Relaxed structures from a DFT study of SiH3SiH2 adsorbed on Ir(111) precovered with 3.1 acac per nm²

They can include metastable forms and reference structures, such as a clean host or a free molecule. Learned potentials proposed many of the starting structures, and made any amorphous part.

A slab (C25H40Ir150O10Si2), relaxed in rev-vdW-DF2 with the first 100 atoms held:
227
Lattice="13.643 0 0 -6.8215 11.8152 0 0 0 30" pbc="T T F"
Ir 1.364 0.788 6
Ir 4.093 0.788 6
Ir 6.821 0.788 6
Ir 9.55 0.788 6
Ir 12.279 0.788 6
Ir 0 3.151 6
Ir 2.729 3.151 6
Ir 5.457 3.151 6
Ir 8.186 3.151 6
Ir 10.914 3.151 6
Ir -1.364 5.514 6
Ir 1.364 5.514 6
Ir 4.093 5.514 6
Ir 6.822 5.514 6
Ir 9.55 5.514 6
Ir -2.729 7.877 6
Ir 0 7.877 6
Ir 2.729 7.877 6
Ir 5.457 7.877 6
Ir 8.186 7.877 6
Ir -4.093 10.24 6
Ir -1.364 10.24 6
Ir 1.364 10.24 6
Ir 4.093 10.24 6
Ir 6.822 10.24 6
Ir 0 0 8.228
Ir 2.729 0 8.228
Ir 5.457 0 8.228
Ir 8.186 0 8.228
Ir 10.914 0 8.228
Ir -1.364 2.363 8.228
Ir 1.364 2.363 8.228
Ir 4.093 2.363 8.228
Ir 6.822 2.363 8.228
Ir 9.55 2.363 8.228
Ir -2.729 4.726 8.228
Ir 0 4.726 8.228
Ir 2.729 4.726 8.228
Ir 5.457 4.726 8.228
Ir 8.186 4.726 8.228
Ir -4.093 7.089 8.228
Ir -1.364 7.089 8.228
Ir 1.364 7.089 8.228
Ir 4.093 7.089 8.228
Ir 6.821 7.089 8.228
Ir -5.457 9.452 8.228
Ir -2.729 9.452 8.228
Ir 0 9.452 8.228
Ir 2.729 9.452 8.228
Ir 5.457 9.452 8.228
Ir 0 1.575 10.456
Ir 2.729 1.575 10.456
Ir 5.457 1.575 10.456
Ir 8.186 1.575 10.456
Ir 10.914 1.575 10.456
Ir -1.364 3.938 10.456
Ir 1.364 3.938 10.456
Ir 4.093 3.938 10.456
Ir 6.822 3.938 10.456
Ir 9.55 3.938 10.456
Ir -2.729 6.301 10.456
Ir 0 6.301 10.456
Ir 2.729 6.301 10.456
Ir 5.457 6.301 10.456
Ir 8.186 6.301 10.456
Ir -4.093 8.665 10.456
Ir -1.364 8.665 10.456
Ir 1.364 8.665 10.456
Ir 4.093 8.665 10.456
Ir 6.821 8.665 10.456
Ir -5.457 11.027 10.456
Ir -2.729 11.027 10.456
Ir 0 11.027 10.456
Ir 2.729 11.027 10.456
Ir 5.457 11.027 10.456
Ir 1.364 0.788 12.684
Ir 4.093 0.788 12.684
Ir 6.821 0.788 12.684
Ir 9.55 0.788 12.684
Ir 12.279 0.788 12.684
Ir 0 3.151 12.684
Ir 2.729 3.151 12.684
Ir 5.457 3.151 12.684
Ir 8.186 3.151 12.684
Ir 10.914 3.151 12.684
Ir -1.364 5.514 12.684
Ir 1.364 5.514 12.684
Ir 4.093 5.514 12.684
Ir 6.822 5.514 12.684
Ir 9.55 5.514 12.684
Ir -2.729 7.877 12.684
Ir 0 7.877 12.684
Ir 2.729 7.877 12.684
Ir 5.457 7.877 12.684
Ir 8.186 7.877 12.684
Ir -4.093 10.24 12.684
Ir -1.364 10.24 12.684
Ir 1.364 10.24 12.684
Ir 4.093 10.24 12.684
Ir 6.822 10.24 12.684
Ir 5.449 0.006 14.91
Ir 8.213 0.017 14.933
Ir 10.933 0.013 14.948
Ir 1.357 2.363 14.902
Ir 4.092 2.358 14.89
Ir 6.815 2.367 14.936
Ir 9.563 2.35 14.939
Ir 12.263 2.363 14.91
Ir -2.725 4.735 14.928
Ir -0.007 4.724 14.927
Ir 2.71 4.721 14.921
Ir 5.445 4.727 14.894
Ir 8.177 4.719 14.901
Ir -4.083 7.089 14.884
Ir -1.35 7.083 14.944
Ir 1.358 7.081 14.916
Ir 4.063 7.097 14.9
Ir 6.822 7.1 14.862
Ir -2.727 9.448 14.899
Ir -5.452 9.478 14.895
Ir 0.008 9.451 14.889
Ir 2.754 9.452 14.928
Ir 5.457 9.471 14.9
Ir -4.088 11.792 14.909
Ir 6.806 11.807 14.911
Ir 2.716 1.532 17.04
Ir 5.447 6.303 17.009
Ir 8.162 6.301 17.023
Ir -0.01 11.054 17.043
Ir -0.001 1.546 17.051
Ir 5.424 1.537 17.123
Ir 8.163 1.613 17.136
Ir -1.393 3.93 17.073
Ir 1.373 3.873 17.1
Ir 4.087 3.908 17.115
Ir 6.794 3.983 17.091
Ir 9.502 3.963 17.129
Ir -2.752 6.324 17.109
Ir 2.737 6.28 17.125
Ir -4.109 8.645 17.095
Ir 4.116 8.614 17.092
Ir 6.846 8.62 17.079
Ir -1.31 8.665 17.056
Ir -5.432 11.04 17.112
Ir 0.024 6.25 17.18
Ir 1.356 8.655 17.165
Ir -2.688 10.947 17.249
Ir 2.749 11.049 17.209
Ir 5.516 10.994 17.245
Ir 10.929 1.673 17.48
H 1.051 8.399 18.759
O 4.87 8.083 18.958
C 6.141 8.657 19.045
O -1.328 9.033 19.046
O -1.633 3.877 19.067
C -3.689 8.844 19.131
Si 1.732 10.065 19.078
Si 10.331 0.231 19.193
O 7.938 1.985 19.212
C 9.627 3.696 19.22
O 1.168 3.766 19.196
C 4.199 3.853 19.226
O 6.546 4.433 19.242
O -2.887 6.561 19.225
C -2.468 9.803 19.16
C 5.953 10.176 19.223
O -5.52 11.195 19.229
O 5.141 1.635 19.273
C 11.006 2.974 19.333
C 0.238 6 19.315
O 2.609 6.471 19.267
C 4.324 2.465 19.744
H 3.316 4.317 19.677
H 9.733 4.661 19.741
H -4.494 9.347 19.668
C 8.524 2.919 19.814
C 5.406 4.538 19.759
C 0.495 4.611 19.837
H -0.631 6.427 19.837
C 1.493 6.643 19.83
C -3.328 7.58 19.809
H 0.581 10.636 19.843
C 7.06 10.886 19.841
H 7.141 6.926 19.872
H 5.082 10.235 19.885
H 9.172 0.412 20.149
H 2.69 9.579 20.136
C 6.902 7.962 20.155
H -1.573 11.408 20.291
H 4.475 11.712 20.259
H 7.832 8.482 20.391
C -2.402 10.696 20.379
H 2.548 1.642 20.535
H -3.345 11.242 20.49
C 11.3 2.45 20.741
H 4.68 6.254 20.74
H 12.29 1.98 20.764
C 3.486 2.073 20.93
C 5.224 5.332 21.016
H 10.56 1.743 21.131
H 6.279 7.957 21.069
H 0.699 8.164 21.112
C 8.111 3.139 21.245
C 1.458 7.364 21.151
C 0.279 4.302 21.294
C -3.361 7.489 21.313
H -2.237 10.075 21.281
C 7.001 11.244 21.299
H 7.094 2.76 21.407
H 0.173 3.221 21.433
H 11.307 3.328 21.412
H 2.438 7.795 21.383
H 12.924 0.034 21.497
H 3.992 1.315 21.538
H 3.216 2.944 21.541
H 8.175 4.203 21.511
H 6.182 5.596 21.475
H -3.561 6.456 21.631
H -5.742 11.79 21.611
H -0.596 4.827 21.696
H 4.597 4.779 21.734
H -2.36 7.772 21.684
H -4.09 8.177 21.76
H 8.791 2.583 21.91
H 1.168 4.621 21.865
H 6.893 10.327 21.902
H 1.149 6.683 21.96

A slab (C25H40Ir150O10Si2), relaxed in rev-vdW-DF2 with the first 100 atoms held:
227
Lattice="13.643 0 0 -6.8215 11.8152 0 0 0 30" pbc="T T F"
Ir 1.364 0.788 6
Ir 4.093 0.788 6
Ir 6.821 0.788 6
Ir 9.55 0.788 6
Ir 12.279 0.788 6
Ir 0 3.151 6
Ir 2.729 3.151 6
Ir 5.457 3.151 6
Ir 8.186 3.151 6
Ir 10.914 3.151 6
Ir -1.364 5.514 6
Ir 1.364 5.514 6
Ir 4.093 5.514 6
Ir 6.822 5.514 6
Ir 9.55 5.514 6
Ir -2.729 7.877 6
Ir 0 7.877 6
Ir 2.729 7.877 6
Ir 5.457 7.877 6
Ir 8.186 7.877 6
Ir -4.093 10.24 6
Ir -1.364 10.24 6
Ir 1.364 10.24 6
Ir 4.093 10.24 6
Ir 6.822 10.24 6
Ir 0 0 8.228
Ir 2.729 0 8.228
Ir 5.457 0 8.228
Ir 8.186 0 8.228
Ir 10.914 0 8.228
Ir -1.364 2.363 8.228
Ir 1.364 2.363 8.228
Ir 4.093 2.363 8.228
Ir 6.822 2.363 8.228
Ir 9.55 2.363 8.228
Ir -2.729 4.726 8.228
Ir 0 4.726 8.228
Ir 2.729 4.726 8.228
Ir 5.457 4.726 8.228
Ir 8.186 4.726 8.228
Ir -4.093 7.089 8.228
Ir -1.364 7.089 8.228
Ir 1.364 7.089 8.228
Ir 4.093 7.089 8.228
Ir 6.821 7.089 8.228
Ir -5.457 9.452 8.228
Ir -2.729 9.452 8.228
Ir 0 9.452 8.228
Ir 2.729 9.452 8.228
Ir 5.457 9.452 8.228
Ir 0 1.575 10.456
Ir 2.729 1.575 10.456
Ir 5.457 1.575 10.456
Ir 8.186 1.575 10.456
Ir 10.914 1.575 10.456
Ir -1.364 3.938 10.456
Ir 1.364 3.938 10.456
Ir 4.093 3.938 10.456
Ir 6.822 3.938 10.456
Ir 9.55 3.938 10.456
Ir -2.729 6.301 10.456
Ir 0 6.301 10.456
Ir 2.729 6.301 10.456
Ir 5.457 6.301 10.456
Ir 8.186 6.301 10.456
Ir -4.093 8.665 10.456
Ir -1.364 8.665 10.456
Ir 1.364 8.665 10.456
Ir 4.093 8.665 10.456
Ir 6.821 8.665 10.456
Ir -5.457 11.027 10.456
Ir -2.729 11.027 10.456
Ir 0 11.027 10.456
Ir 2.729 11.027 10.456
Ir 5.457 11.027 10.456
Ir 1.364 0.788 12.684
Ir 4.093 0.788 12.684
Ir 6.821 0.788 12.684
Ir 9.55 0.788 12.684
Ir 12.279 0.788 12.684
Ir 0 3.151 12.684
Ir 2.729 3.151 12.684
Ir 5.457 3.151 12.684
Ir 8.186 3.151 12.684
Ir 10.914 3.151 12.684
Ir -1.364 5.514 12.684
Ir 1.364 5.514 12.684
Ir 4.093 5.514 12.684
Ir 6.822 5.514 12.684
Ir 9.55 5.514 12.684
Ir -2.729 7.877 12.684
Ir 0 7.877 12.684
Ir 2.729 7.877 12.684
Ir 5.457 7.877 12.684
Ir 8.186 7.877 12.684
Ir -4.093 10.24 12.684
Ir -1.364 10.24 12.684
Ir 1.364 10.24 12.684
Ir 4.093 10.24 12.684
Ir 6.822 10.24 12.684
Ir 5.466 0.033 14.916
Ir 8.205 0.011 14.909
Ir 10.939 0.015 14.901
Ir 9.561 2.348 14.917
Ir 1.361 2.377 14.926
Ir 4.069 2.356 14.922
Ir 6.818 2.373 14.937
Ir 12.273 2.359 14.912
Ir -2.716 4.721 14.929
Ir -0.008 4.722 14.943
Ir 2.705 4.735 14.929
Ir 5.439 4.726 14.886
Ir 8.177 4.723 14.889
Ir -4.08 7.085 14.906
Ir -1.354 7.084 14.942
Ir 1.36 7.094 14.929
Ir 4.074 7.084 14.915
Ir 6.804 7.081 14.879
Ir -5.453 9.447 14.895
Ir -2.725 9.44 14.905
Ir 0.005 9.449 14.906
Ir 2.732 9.467 14.907
Ir 5.452 9.469 14.902
Ir -4.108 11.81 14.912
Ir 6.815 11.811 14.89
Ir 8.174 6.314 17.024
Ir 6.805 8.618 17.047
Ir -2.703 11.039 17.043
Ir 0.016 1.536 17.076
Ir 2.715 1.539 17.111
Ir 5.437 1.575 17.142
Ir 8.176 1.553 17.107
Ir -1.389 3.896 17.103
Ir 1.364 3.934 17.127
Ir 4.083 3.938 17.082
Ir 9.508 3.935 17.093
Ir 6.851 3.983 17.053
Ir -2.722 6.288 17.117
Ir 2.745 6.336 17.124
Ir -1.356 8.674 17.102
Ir 4.143 8.659 17.079
Ir -5.43 10.934 17.062
Ir -0.017 11.039 17.051
Ir 2.775 11.066 17.122
Ir 10.897 1.592 17.246
Ir 0.021 6.285 17.184
Ir 5.456 6.278 17.208
Ir -4.084 8.63 17.158
Ir 1.335 8.686 17.202
Ir 5.502 11.03 17.213
H 1.04 8.554 18.818
O 6.794 4.537 19.026
O -5.9 10.678 19.03
C 0.098 1.035 19.099
O -1.672 3.508 19.085
C 9.6 3.517 19.148
C 4.437 4.191 19.123
C 5.595 5.23 19.123
Si 2.275 9.931 19.068
C 6.523 11.358 19.127
O 2.497 1.44 19.225
O 8.023 1.743 19.193
C 10.899 2.641 19.184
O 2.635 6.5 19.221
O 5.292 1.913 19.257
O 1.079 3.898 19.268
C 0.238 6.154 19.308
O -2.884 6.31 19.256
C -3.922 8.472 19.303
O -1.542 8.915 19.278
H -0.6 1.73 19.569
H 3.56 4.619 19.63
C -2.721 9.314 19.551
H 9.814 4.432 19.714
C 1.407 1.202 19.79
C 8.516 2.752 19.762
C 4.813 2.928 19.809
C 0.371 4.762 19.848
H -0.585 6.673 19.82
C 1.549 6.657 19.845
C -3.66 7.124 19.816
H -4.809 8.926 19.76
H 3.31 9.143 19.837
H 6.435 6.956 20.1
H 5.699 9.652 20.103
H -2.215 11.351 20.051
C 5.616 6.24 20.26
H 4.672 6.795 20.301
C 5.707 10.742 20.252
H -3.942 10.894 20.301
H 4.671 11.091 20.26
C -2.905 10.557 20.367
H -0.186 11.71 20.359
C 10.951 1.848 20.494
H 10.105 1.155 20.574
H 11.86 1.266 20.636
Si 0.917 10.819 20.794
H 8.366 6.342 20.94
C 9.384 6.723 21.134
C 8.086 3.021 21.176
H 7.652 4.028 21.222
C -0.162 4.452 21.219
H 5.773 5.731 21.233
H 6.158 10.95 21.243
C 1.434 1.046 21.287
H 10.898 2.567 21.333
C 4.61 2.869 21.298
H -0.392 3.387 21.302
C 1.671 7.119 21.272
H 2.356 7.975 21.332
H -1.071 5.037 21.412
H -2.673 10.303 21.421
H 1.188 0.003 21.538
H 7.351 2.275 21.498
H 3.569 3.143 21.528
H 9.969 5.917 21.596
H 2.423 1.282 21.694
H 4.842 1.871 21.693
H 0.701 7.389 21.704
H 0.33 9.738 21.655
H 1.813 11.607 21.713
H 0.668 1.676 21.759
H 5.249 3.621 21.789
H -4.349 7.58 21.816
H 8.95 2.997 21.856
H 2.121 6.309 21.874
H 0.587 4.713 21.988

A slab (C25H40Ir150O10Si2), relaxed in rev-vdW-DF2 with the first 100 atoms held:
227
Lattice="13.643 0 0 -6.8215 11.8152 0 0 0 30" pbc="T T F"
Ir 1.364 0.788 6
Ir 4.093 0.788 6
Ir 6.821 0.788 6
Ir 9.55 0.788 6
Ir 12.279 0.788 6
Ir 0 3.151 6
Ir 2.729 3.151 6
Ir 5.457 3.151 6
Ir 8.186 3.151 6
Ir 10.914 3.151 6
Ir -1.364 5.514 6
Ir 1.364 5.514 6
Ir 4.093 5.514 6
Ir 6.822 5.514 6
Ir 9.55 5.514 6
Ir -2.729 7.877 6
Ir 0 7.877 6
Ir 2.729 7.877 6
Ir 5.457 7.877 6
Ir 8.186 7.877 6
Ir -4.093 10.24 6
Ir -1.364 10.24 6
Ir 1.364 10.24 6
Ir 4.093 10.24 6
Ir 6.822 10.24 6
Ir 0 0 8.228
Ir 2.729 0 8.228
Ir 5.457 0 8.228
Ir 8.186 0 8.228
Ir 10.914 0 8.228
Ir -1.364 2.363 8.228
Ir 1.364 2.363 8.228
Ir 4.093 2.363 8.228
Ir 6.822 2.363 8.228
Ir 9.55 2.363 8.228
Ir -2.729 4.726 8.228
Ir 0 4.726 8.228
Ir 2.729 4.726 8.228
Ir 5.457 4.726 8.228
Ir 8.186 4.726 8.228
Ir -4.093 7.089 8.228
Ir -1.364 7.089 8.228
Ir 1.364 7.089 8.228
Ir 4.093 7.089 8.228
Ir 6.821 7.089 8.228
Ir -5.457 9.452 8.228
Ir -2.729 9.452 8.228
Ir 0 9.452 8.228
Ir 2.729 9.452 8.228
Ir 5.457 9.452 8.228
Ir 0 1.575 10.456
Ir 2.729 1.575 10.456
Ir 5.457 1.575 10.456
Ir 8.186 1.575 10.456
Ir 10.914 1.575 10.456
Ir -1.364 3.938 10.456
Ir 1.364 3.938 10.456
Ir 4.093 3.938 10.456
Ir 6.822 3.938 10.456
Ir 9.55 3.938 10.456
Ir -2.729 6.301 10.456
Ir 0 6.301 10.456
Ir 2.729 6.301 10.456
Ir 5.457 6.301 10.456
Ir 8.186 6.301 10.456
Ir -4.093 8.665 10.456
Ir -1.364 8.665 10.456
Ir 1.364 8.665 10.456
Ir 4.093 8.665 10.456
Ir 6.821 8.665 10.456
Ir -5.457 11.027 10.456
Ir -2.729 11.027 10.456
Ir 0 11.027 10.456
Ir 2.729 11.027 10.456
Ir 5.457 11.027 10.456
Ir 1.364 0.788 12.684
Ir 4.093 0.788 12.684
Ir 6.821 0.788 12.684
Ir 9.55 0.788 12.684
Ir 12.279 0.788 12.684
Ir 0 3.151 12.684
Ir 2.729 3.151 12.684
Ir 5.457 3.151 12.684
Ir 8.186 3.151 12.684
Ir 10.914 3.151 12.684
Ir -1.364 5.514 12.684
Ir 1.364 5.514 12.684
Ir 4.093 5.514 12.684
Ir 6.822 5.514 12.684
Ir 9.55 5.514 12.684
Ir -2.729 7.877 12.684
Ir 0 7.877 12.684
Ir 2.729 7.877 12.684
Ir 5.457 7.877 12.684
Ir 8.186 7.877 12.684
Ir -4.093 10.24 12.684
Ir -1.364 10.24 12.684
Ir 1.364 10.24 12.684
Ir 4.093 10.24 12.684
Ir 6.822 10.24 12.684
Ir 5.466 0.033 14.916
Ir 8.205 0.011 14.909
Ir 10.939 0.015 14.901
Ir 9.561 2.348 14.917
Ir 1.361 2.377 14.926
Ir 4.069 2.356 14.922
Ir 6.818 2.373 14.937
Ir 12.273 2.359 14.912
Ir -2.716 4.721 14.929
Ir -0.008 4.722 14.943
Ir 2.705 4.735 14.929
Ir 5.439 4.726 14.885
Ir 8.177 4.723 14.888
Ir -4.081 7.085 14.906
Ir -1.354 7.084 14.943
Ir 1.36 7.094 14.929
Ir 4.074 7.084 14.915
Ir 6.804 7.081 14.879
Ir -5.453 9.447 14.895
Ir -2.725 9.44 14.906
Ir 0.005 9.449 14.906
Ir 2.732 9.467 14.907
Ir 5.452 9.468 14.902
Ir -4.108 11.81 14.913
Ir 6.815 11.811 14.89
Ir 8.174 6.314 17.024
Ir 6.806 8.618 17.047
Ir -2.704 11.039 17.043
Ir 0.016 1.536 17.076
Ir 2.715 1.539 17.111
Ir 5.437 1.575 17.142
Ir 8.176 1.553 17.107
Ir -1.389 3.896 17.103
Ir 1.364 3.934 17.127
Ir 4.083 3.938 17.082
Ir 9.508 3.935 17.093
Ir 6.851 3.983 17.053
Ir -2.722 6.288 17.117
Ir 2.745 6.336 17.124
Ir -1.356 8.674 17.102
Ir 4.143 8.659 17.079
Ir -5.43 10.934 17.062
Ir -0.017 11.039 17.051
Ir 2.775 11.066 17.122
Ir 10.897 1.591 17.246
Ir 0.021 6.285 17.184
Ir 5.456 6.277 17.208
Ir -4.084 8.63 17.159
Ir 1.335 8.686 17.202
Ir 5.502 11.03 17.213
H 1.041 8.554 18.818
O 6.794 4.535 19.025
O -5.9 10.678 19.03
C 0.097 1.035 19.098
O -1.672 3.508 19.085
C 9.6 3.517 19.148
C 4.436 4.191 19.123
C 5.596 5.229 19.122
Si 2.275 9.931 19.068
C 6.522 11.358 19.127
O 2.496 1.44 19.226
O 8.023 1.744 19.193
C 10.899 2.642 19.184
O 2.635 6.5 19.221
O 5.292 1.912 19.257
O 1.08 3.898 19.267
C 0.238 6.154 19.308
O -2.885 6.309 19.256
C -3.921 8.473 19.303
O -1.541 8.916 19.278
H -0.601 1.73 19.568
H 3.56 4.62 19.63
C -2.72 9.315 19.55
H 9.814 4.432 19.713
C 1.406 1.202 19.79
C 8.516 2.753 19.761
C 4.812 2.928 19.809
C 0.371 4.762 19.848
H -0.585 6.672 19.821
C 1.549 6.657 19.844
C -3.656 7.126 19.818
H -4.808 8.926 19.761
H 3.31 9.142 19.837
H 6.438 6.955 20.099
H 5.699 9.651 20.103
H -2.214 11.352 20.05
C 5.618 6.239 20.26
H 4.674 6.795 20.302
C 5.708 10.741 20.253
H -3.941 10.897 20.297
H 4.671 11.09 20.261
C -2.904 10.559 20.366
H -0.186 11.71 20.359
C 10.951 1.848 20.493
H 10.104 1.156 20.573
H 11.859 1.265 20.635
Si 0.918 10.819 20.795
H 8.363 6.395 20.968
C 9.399 6.733 21.143
C 8.085 3.023 21.176
H 7.662 4.035 21.223
C -0.16 4.452 21.219
H 5.776 5.73 21.233
H 6.159 10.949 21.243
C 1.433 1.045 21.287
H 10.898 2.567 21.332
C 4.608 2.869 21.297
H -0.389 3.386 21.302
C 1.671 7.12 21.271
H 2.357 7.975 21.331
H -1.071 5.035 21.412
H -2.675 10.306 21.42
H 1.195 -0.001 21.536
H 7.342 2.284 21.494
H 3.567 3.144 21.527
H 9.962 5.901 21.587
H 2.418 1.289 21.696
H 4.838 1.871 21.693
H 0.7 7.391 21.703
H 0.33 9.739 21.656
H 1.814 11.608 21.714
H 0.66 1.668 21.759
H 5.247 3.62 21.789
H -4.288 7.587 21.834
H 8.948 2.988 21.856
H 2.12 6.31 21.875
H 0.587 4.714 21.988

A slab (C25H40Ir150O10Si2), relaxed in rev-vdW-DF2 with the first 100 atoms held:
227
Lattice="13.643 0 0 -6.8215 11.8152 0 0 0 30" pbc="T T F"
Ir 1.364 0.788 6
Ir 4.093 0.788 6
Ir 6.821 0.788 6
Ir 9.55 0.788 6
Ir 12.279 0.788 6
Ir 0 3.151 6
Ir 2.729 3.151 6
Ir 5.457 3.151 6
Ir 8.186 3.151 6
Ir 10.914 3.151 6
Ir -1.364 5.514 6
Ir 1.364 5.514 6
Ir 4.093 5.514 6
Ir 6.822 5.514 6
Ir 9.55 5.514 6
Ir -2.729 7.877 6
Ir 0 7.877 6
Ir 2.729 7.877 6
Ir 5.457 7.877 6
Ir 8.186 7.877 6
Ir -4.093 10.24 6
Ir -1.364 10.24 6
Ir 1.364 10.24 6
Ir 4.093 10.24 6
Ir 6.822 10.24 6
Ir 0 0 8.228
Ir 2.729 0 8.228
Ir 5.457 0 8.228
Ir 8.186 0 8.228
Ir 10.914 0 8.228
Ir -1.364 2.363 8.228
Ir 1.364 2.363 8.228
Ir 4.093 2.363 8.228
Ir 6.822 2.363 8.228
Ir 9.55 2.363 8.228
Ir -2.729 4.726 8.228
Ir 0 4.726 8.228
Ir 2.729 4.726 8.228
Ir 5.457 4.726 8.228
Ir 8.186 4.726 8.228
Ir -4.093 7.089 8.228
Ir -1.364 7.089 8.228
Ir 1.364 7.089 8.228
Ir 4.093 7.089 8.228
Ir 6.821 7.089 8.228
Ir -5.457 9.452 8.228
Ir -2.729 9.452 8.228
Ir 0 9.452 8.228
Ir 2.729 9.452 8.228
Ir 5.457 9.452 8.228
Ir 0 1.575 10.456
Ir 2.729 1.575 10.456
Ir 5.457 1.575 10.456
Ir 8.186 1.575 10.456
Ir 10.914 1.575 10.456
Ir -1.364 3.938 10.456
Ir 1.364 3.938 10.456
Ir 4.093 3.938 10.456
Ir 6.822 3.938 10.456
Ir 9.55 3.938 10.456
Ir -2.729 6.301 10.456
Ir 0 6.301 10.456
Ir 2.729 6.301 10.456
Ir 5.457 6.301 10.456
Ir 8.186 6.301 10.456
Ir -4.093 8.665 10.456
Ir -1.364 8.665 10.456
Ir 1.364 8.665 10.456
Ir 4.093 8.665 10.456
Ir 6.821 8.665 10.456
Ir -5.457 11.027 10.456
Ir -2.729 11.027 10.456
Ir 0 11.027 10.456
Ir 2.729 11.027 10.456
Ir 5.457 11.027 10.456
Ir 1.364 0.788 12.684
Ir 4.093 0.788 12.684
Ir 6.821 0.788 12.684
Ir 9.55 0.788 12.684
Ir 12.279 0.788 12.684
Ir 0 3.151 12.684
Ir 2.729 3.151 12.684
Ir 5.457 3.151 12.684
Ir 8.186 3.151 12.684
Ir 10.914 3.151 12.684
Ir -1.364 5.514 12.684
Ir 1.364 5.514 12.684
Ir 4.093 5.514 12.684
Ir 6.822 5.514 12.684
Ir 9.55 5.514 12.684
Ir -2.729 7.877 12.684
Ir 0 7.877 12.684
Ir 2.729 7.877 12.684
Ir 5.457 7.877 12.684
Ir 8.186 7.877 12.684
Ir -4.093 10.24 12.684
Ir -1.364 10.24 12.684
Ir 1.364 10.24 12.684
Ir 4.093 10.24 12.684
Ir 6.822 10.24 12.684
Ir 5.449 0.008 14.909
Ir 8.211 0.018 14.931
Ir 10.935 0.011 14.946
Ir 9.563 2.349 14.941
Ir 1.357 2.362 14.904
Ir 4.093 2.36 14.892
Ir 6.813 2.37 14.937
Ir 12.264 2.361 14.91
Ir -2.726 4.733 14.928
Ir -0.007 4.723 14.927
Ir 2.711 4.72 14.922
Ir 5.445 4.745 14.922
Ir 8.177 4.718 14.903
Ir -4.082 7.088 14.885
Ir -1.35 7.082 14.943
Ir 1.356 7.08 14.915
Ir 4.064 7.09 14.889
Ir 6.823 7.094 14.862
Ir -2.725 9.448 14.898
Ir -5.444 9.482 14.887
Ir 0.008 9.45 14.887
Ir 2.754 9.452 14.923
Ir 5.459 9.468 14.894
Ir -4.088 11.793 14.913
Ir 6.805 11.806 14.912
Ir 2.714 1.531 17.044
Ir 8.171 6.296 17.021
Ir 6.872 8.624 17.044
Ir -0.012 11.054 17.041
Ir -0.003 1.54 17.053
Ir 5.423 1.536 17.122
Ir 8.161 1.611 17.135
Ir -1.392 3.929 17.072
Ir 1.371 3.871 17.102
Ir 4.083 3.906 17.118
Ir 6.794 3.989 17.097
Ir 9.502 3.956 17.133
Ir -2.75 6.323 17.11
Ir 2.726 6.277 17.121
Ir 5.435 6.329 17.052
Ir -4.102 8.647 17.095
Ir 4.095 8.622 17.071
Ir -1.309 8.666 17.054
Ir -5.44 11.037 17.118
Ir 0.021 6.25 17.18
Ir 1.355 8.656 17.164
Ir 2.743 11.047 17.199
Ir -2.688 10.95 17.25
Ir 5.508 10.966 17.264
Ir 10.934 1.668 17.463
H 1.042 8.405 18.757
O 4.984 7.86 18.854
C 6.21 8.552 19.005
O -1.317 9.04 19.044
O -1.629 3.869 19.065
C -3.676 8.849 19.128
Si 1.759 10.057 19.078
Si 10.393 0.203 19.172
O 7.954 1.951 19.21
C 9.634 3.673 19.224
O 1.17 3.769 19.198
C 4.204 3.856 19.229
O 6.561 4.398 19.246
O -2.885 6.562 19.228
C -2.458 9.808 19.16
C 5.922 10.044 19.221
O -5.579 11.138 19.242
O 5.136 1.636 19.274
C 11.017 2.958 19.33
C 0.235 6 19.315
O 2.605 6.48 19.273
C 4.309 2.462 19.735
H 3.329 4.333 19.682
H -4.481 9.354 19.664
C 8.538 2.883 19.817
C 5.423 4.516 19.765
C 0.496 4.613 19.839
H 9.736 4.636 19.751
H -0.636 6.423 19.836
C 1.486 6.649 19.832
H 7.255 6.848 19.832
C -3.311 7.587 19.81
C 7.008 10.794 19.848
H 5.039 10.061 19.873
H 0.627 10.624 19.875
H 9.243 0.388 20.141
C 6.98 7.875 20.118
H 2.732 9.552 20.115
H 4.546 11.678 20.226
H -1.573 11.422 20.288
H 7.887 8.422 20.374
C -2.391 10.699 20.381
H 2.534 1.592 20.489
H -3.34 11.234 20.502
H 12.318 1.963 20.746
C 11.323 2.425 20.732
H 4.7 6.207 20.792
C 3.446 2.061 20.901
C 5.257 5.285 21.04
H 6.343 7.844 21.022
H 10.591 1.708 21.119
H 0.695 8.186 21.096
C 1.44 7.374 21.151
C 8.131 3.087 21.252
C 0.278 4.305 21.295
C -3.327 7.506 21.316
H -2.21 10.078 21.28
C 6.941 11.145 21.307
H 7.109 2.719 21.409
H 0.182 3.224 21.437
H 11.325 3.297 21.41
H 2.422 7.791 21.401
H 3.96 1.325 21.533
H 3.134 2.93 21.494
H 8.211 4.144 21.536
H 6.221 5.547 21.489
H 6.036 11.739 21.507
H -3.572 6.486 21.643
H -5.809 11.703 21.618
H -0.605 4.822 21.691
H -2.307 7.74 21.67
H 4.648 4.712 21.757
H -4.014 8.231 21.77
H 8.804 2.509 21.907
H 1.16 4.636 21.87
H 6.846 10.225 21.907
H 1.104 6.702 21.955
